Relaxed structures from a DFT study of Rh(CH2CHCCH2) adsorbed on Rh(111)

They can include metastable forms and reference structures, such as a clean host or a free molecule. Learned potentials proposed many of the starting structures, and made any amorphous part.

A slab (C4H5Rh65), relaxed in rev-vdW-DF2 with the first 32 atoms held:
74
Lattice="10.7803 0 0 -5.3901 9.336 0 0 0 25" pbc="T T F"
Rh 0 1.556 6
Rh 2.695 1.556 6
Rh 5.39 1.556 6
Rh 8.085 1.556 6
Rh -1.347 3.89 6
Rh 1.347 3.89 6
Rh 4.043 3.89 6
Rh 6.738 3.89 6
Rh -2.695 6.224 6
Rh 0 6.224 6
Rh 2.695 6.224 6
Rh 5.39 6.224 6
Rh -4.043 8.558 6
Rh -1.348 8.558 6
Rh 1.348 8.558 6
Rh 4.043 8.558 6
Rh 1.347 0.778 8.2
Rh 4.043 0.778 8.2
Rh 6.738 0.778 8.2
Rh 9.433 0.778 8.2
Rh 0 3.112 8.2
Rh 2.695 3.112 8.2
Rh 5.39 3.112 8.2
Rh 8.085 3.112 8.2
Rh -1.347 5.446 8.2
Rh 1.347 5.446 8.2
Rh 4.043 5.446 8.2
Rh 6.738 5.446 8.2
Rh -2.695 7.78 8.2
Rh 0 7.78 8.2
Rh 2.695 7.78 8.2
Rh 5.39 7.78 8.2
Rh 2.69 0.006 10.365
Rh 5.394 0.006 10.368
Rh 8.087 0.014 10.379
Rh 10.773 0.009 10.367
Rh 1.33 2.336 10.374
Rh 4.044 2.342 10.374
Rh 6.748 2.337 10.375
Rh 9.426 2.341 10.381
Rh -0.008 4.666 10.352
Rh 2.694 4.679 10.364
Rh 5.396 4.671 10.368
Rh 8.083 4.663 10.359
Rh -4.042 7.009 10.374
Rh -1.346 7 10.372
Rh 1.344 7.004 10.385
Rh 4.047 7.021 10.357
Rh 2.704 1.557 12.533
Rh 5.384 1.559 12.535
Rh 1.409 3.886 12.498
Rh 4.061 3.902 12.544
Rh 6.725 3.91 12.527
Rh -2.698 6.228 12.528
Rh 5.379 6.238 12.534
Rh 4.036 8.548 12.528
Rh -4.055 8.582 12.536
Rh -1.358 8.564 12.531
Rh 1.346 8.57 12.549
Rh 8.057 1.551 12.648
Rh -1.335 3.904 12.62
Rh 2.694 6.224 12.597
Rh -0.017 6.257 12.571
Rh 0.019 1.59 12.654
C -0.773 2.723 14.189
C 8.779 1.989 14.568
Rh 1.032 5.241 14.568
H 8.948 1.027 15.082
H 8.027 2.595 15.105
C 0.086 3.418 15.185
H 0.924 2.808 15.559
H -1.348 4.935 15.828
C -0.353 4.509 15.985
H 0.078 4.651 16.983

A slab (C4H5Rh65), relaxed in rev-vdW-DF2 with the first 32 atoms held:
74
Lattice="10.7803 0 0 -5.3901 9.336 0 0 0 25" pbc="T T F"
Rh 0 1.556 6
Rh 2.695 1.556 6
Rh 5.39 1.556 6
Rh 8.085 1.556 6
Rh -1.347 3.89 6
Rh 1.347 3.89 6
Rh 4.043 3.89 6
Rh 6.738 3.89 6
Rh -2.695 6.224 6
Rh 0 6.224 6
Rh 2.695 6.224 6
Rh 5.39 6.224 6
Rh -4.043 8.558 6
Rh -1.348 8.558 6
Rh 1.348 8.558 6
Rh 4.043 8.558 6
Rh 1.347 0.778 8.2
Rh 4.043 0.778 8.2
Rh 6.738 0.778 8.2
Rh 9.433 0.778 8.2
Rh 0 3.112 8.2
Rh 2.695 3.112 8.2
Rh 5.39 3.112 8.2
Rh 8.085 3.112 8.2
Rh -1.347 5.446 8.2
Rh 1.347 5.446 8.2
Rh 4.043 5.446 8.2
Rh 6.738 5.446 8.2
Rh -2.695 7.78 8.2
Rh 0 7.78 8.2
Rh 2.695 7.78 8.2
Rh 5.39 7.78 8.2
Rh 2.688 0.006 10.41
Rh 5.381 0.004 10.355
Rh 8.083 0.004 10.365
Rh 1.351 2.327 10.374
Rh 4.029 2.322 10.392
Rh 6.722 2.33 10.375
Rh 9.432 2.331 10.362
Rh -0.002 4.669 10.362
Rh 2.688 4.668 10.363
Rh 5.38 4.675 10.367
Rh 8.073 4.681 10.36
Rh -4.05 7.025 10.383
Rh -1.354 7.012 10.359
Rh 1.342 7.01 10.361
Rh 4.038 7.01 10.361
Rh -5.379 9.333 10.388
Rh -0.057 1.579 12.517
Rh 8.074 1.568 12.532
Rh -1.37 3.904 12.525
Rh 1.305 3.932 12.532
Rh 4.046 3.938 12.525
Rh 6.73 3.897 12.527
Rh -2.695 6.215 12.519
Rh -0.007 6.227 12.524
Rh 2.679 6.243 12.528
Rh 5.37 6.232 12.522
Rh -1.344 8.514 12.515
Rh 4.016 8.563 12.531
Rh 5.418 1.601 12.573
Rh 1.348 8.566 12.551
Rh 2.664 1.638 12.688
Rh -4.063 8.555 12.742
Rh 4.546 0.362 14.594
C 2.673 0.943 14.696
C 2.439 2.355 14.75
C 1.532 0.024 14.776
C -3.787 7.941 14.802
H 1.432 2.714 15.012
H 3.245 3.033 15.04
H -2.82 7.451 14.952
H 0.585 0.49 15.088
H 6.13 7.383 15.174

A slab (C4H5Rh65), relaxed in rev-vdW-DF2 with the first 32 atoms held:
74
Lattice="10.7803 0 0 -5.3901 9.336 0 0 0 25" pbc="T T F"
Rh 0 1.556 6
Rh 2.695 1.556 6
Rh 5.39 1.556 6
Rh 8.085 1.556 6
Rh -1.347 3.89 6
Rh 1.347 3.89 6
Rh 4.043 3.89 6
Rh 6.738 3.89 6
Rh -2.695 6.224 6
Rh 0 6.224 6
Rh 2.695 6.224 6
Rh 5.39 6.224 6
Rh -4.043 8.558 6
Rh -1.348 8.558 6
Rh 1.348 8.558 6
Rh 4.043 8.558 6
Rh 1.347 0.778 8.2
Rh 4.043 0.778 8.2
Rh 6.738 0.778 8.2
Rh 9.433 0.778 8.2
Rh 0 3.112 8.2
Rh 2.695 3.112 8.2
Rh 5.39 3.112 8.2
Rh 8.085 3.112 8.2
Rh -1.347 5.446 8.2
Rh 1.347 5.446 8.2
Rh 4.043 5.446 8.2
Rh 6.738 5.446 8.2
Rh -2.695 7.78 8.2
Rh 0 7.78 8.2
Rh 2.695 7.78 8.2
Rh 5.39 7.78 8.2
Rh -1.351 2.343 10.335
Rh 2.691 0 10.371
Rh 5.389 0.004 10.381
Rh 10.766 0.007 10.372
Rh 1.346 2.33 10.381
Rh 4.055 2.325 10.382
Rh 6.728 2.333 10.381
Rh -0.002 4.671 10.365
Rh 2.707 4.668 10.37
Rh 5.399 4.663 10.384
Rh 8.072 4.663 10.381
Rh -1.351 7.003 10.362
Rh 1.347 7.008 10.369
Rh 4.043 7.014 10.391
Rh 6.731 7.006 10.369
Rh 2.676 9.329 10.355
Rh 2.682 1.56 12.537
Rh 8.091 1.562 12.486
Rh -1.318 3.925 12.521
Rh 1.36 3.895 12.534
Rh 4.044 3.894 12.534
Rh -2.702 6.242 12.532
Rh 0 6.218 12.519
Rh 2.698 6.221 12.534
Rh 5.389 6.233 12.542
Rh -4.059 8.566 12.547
Rh -1.387 8.553 12.529
Rh 5.383 1.547 12.648
Rh 0.002 1.589 12.573
Rh 1.302 8.523 12.61
Rh 4.025 8.558 12.608
Rh 6.758 3.906 12.668
C 7.489 1.868 14.446
Rh 9.324 0.931 14.582
C 6.283 1.054 14.622
C 7.375 3.315 14.652
C 0.99 8.93 14.664
H 8.308 3.842 14.9
H 0.105 8.423 15.067
H 1.928 8.51 15.063
H 5.442 1.524 15.163
H 6.536 3.649 15.285

A slab (C4H5Rh65), relaxed in rev-vdW-DF2 with the first 32 atoms held:
74
Lattice="10.7803 0 0 -5.3901 9.336 0 0 0 25" pbc="T T F"
Rh 0 1.556 6
Rh 2.695 1.556 6
Rh 5.39 1.556 6
Rh 8.085 1.556 6
Rh -1.347 3.89 6
Rh 1.347 3.89 6
Rh 4.043 3.89 6
Rh 6.738 3.89 6
Rh -2.695 6.224 6
Rh 0 6.224 6
Rh 2.695 6.224 6
Rh 5.39 6.224 6
Rh -4.043 8.558 6
Rh -1.348 8.558 6
Rh 1.348 8.558 6
Rh 4.043 8.558 6
Rh 1.347 0.778 8.2
Rh 4.043 0.778 8.2
Rh 6.738 0.778 8.2
Rh 9.433 0.778 8.2
Rh 0 3.112 8.2
Rh 2.695 3.112 8.2
Rh 5.39 3.112 8.2
Rh 8.085 3.112 8.2
Rh -1.347 5.446 8.2
Rh 1.347 5.446 8.2
Rh 4.043 5.446 8.2
Rh 6.738 5.446 8.2
Rh -2.695 7.78 8.2
Rh 0 7.78 8.2
Rh 2.695 7.78 8.2
Rh 5.39 7.78 8.2
Rh 1.339 7.002 10.344
Rh 4.043 7.003 10.343
Rh 2.694 0.019 10.366
Rh 5.397 0.006 10.385
Rh 10.769 0.008 10.381
Rh 6.734 2.338 10.367
Rh 9.428 2.334 10.368
Rh 1.344 2.358 10.397
Rh 4.036 2.352 10.383
Rh 0.005 4.668 10.382
Rh 2.687 4.667 10.391
Rh 5.373 4.667 10.375
Rh 8.082 4.67 10.364
Rh -1.342 7.003 10.361
Rh 6.729 7.006 10.364
Rh 2.688 9.333 10.373
Rh -0.022 1.543 12.531
Rh 2.701 1.556 12.528
Rh 5.389 1.562 12.542
Rh 8.072 1.556 12.545
Rh -1.383 3.886 12.525
Rh 6.747 3.887 12.53
Rh -2.702 6.239 12.526
Rh -0.063 6.246 12.519
Rh 2.69 6.231 12.496
Rh 5.435 6.236 12.516
Rh -4.037 8.572 12.533
Rh -1.358 8.571 12.533
Rh 1.318 8.558 12.598
Rh 4.06 8.553 12.579
Rh 1.293 3.875 12.739
Rh 4.07 3.913 12.656
C 2.74 5.63 14.47
C 3.987 4.875 14.61
Rh 2.725 7.66 14.585
C 1.457 4.929 14.662
H 4.888 5.489 14.777
H 0.581 5.569 14.847
C 1.304 3.528 14.868
H 2.161 2.905 15.135
H 0.342 3.162 15.235
H 3.982 4.007 15.29

A slab (C4H5Rh65), relaxed in rev-vdW-DF2 with the first 32 atoms held:
74
Lattice="10.7803 0 0 -5.3901 9.336 0 0 0 25" pbc="T T F"
Rh 0 1.556 6
Rh 2.695 1.556 6
Rh 5.39 1.556 6
Rh 8.085 1.556 6
Rh -1.347 3.89 6
Rh 1.347 3.89 6
Rh 4.043 3.89 6
Rh 6.738 3.89 6
Rh -2.695 6.224 6
Rh 0 6.224 6
Rh 2.695 6.224 6
Rh 5.39 6.224 6
Rh -4.043 8.558 6
Rh -1.348 8.558 6
Rh 1.348 8.558 6
Rh 4.043 8.558 6
Rh 1.347 0.778 8.2
Rh 4.043 0.778 8.2
Rh 6.738 0.778 8.2
Rh 9.433 0.778 8.2
Rh 0 3.112 8.2
Rh 2.695 3.112 8.2
Rh 5.39 3.112 8.2
Rh 8.085 3.112 8.2
Rh -1.347 5.446 8.2
Rh 1.347 5.446 8.2
Rh 4.043 5.446 8.2
Rh 6.738 5.446 8.2
Rh -2.695 7.78 8.2
Rh 0 7.78 8.2
Rh 2.695 7.78 8.2
Rh 5.39 7.78 8.2
Rh 1.345 7.003 10.346
Rh -0.005 0.008 10.365
Rh 2.694 0 10.374
Rh 5.383 0.001 10.368
Rh 8.07 0.002 10.381
Rh 1.34 2.348 10.372
Rh 4.038 2.337 10.367
Rh 6.735 2.342 10.373
Rh -1.354 2.352 10.379
Rh -2.687 4.674 10.392
Rh -0.007 4.678 10.389
Rh 2.678 4.667 10.38
Rh 5.388 4.67 10.369
Rh -4.037 6.995 10.383
Rh -1.358 7.004 10.354
Rh 4.037 6.998 10.369
Rh -0.013 1.543 12.522
Rh 2.687 1.559 12.534
Rh 5.383 1.559 12.547
Rh 8.07 1.559 12.536
Rh 4.038 3.889 12.532
Rh 6.716 3.883 12.536
Rh 2.7 6.23 12.529
Rh 5.366 6.227 12.532
Rh -0.012 6.259 12.519
Rh -4.07 8.579 12.526
Rh 4.032 8.563 12.536
Rh -1.334 3.883 12.648
Rh 1.351 3.881 12.631
Rh -2.754 6.239 12.618
Rh 1.362 8.544 12.579
Rh -1.377 8.594 12.564
C -1.026 5.948 14.431
C -0.605 4.553 14.612
Rh -0.067 7.747 14.584
C 0.808 4.162 14.66
C -2.418 6.272 14.707
H 1.504 4.949 14.986
H -2.665 7.298 15.014
H 0.989 3.205 15.164
H -1.313 3.922 15.18
H -2.992 5.51 15.256
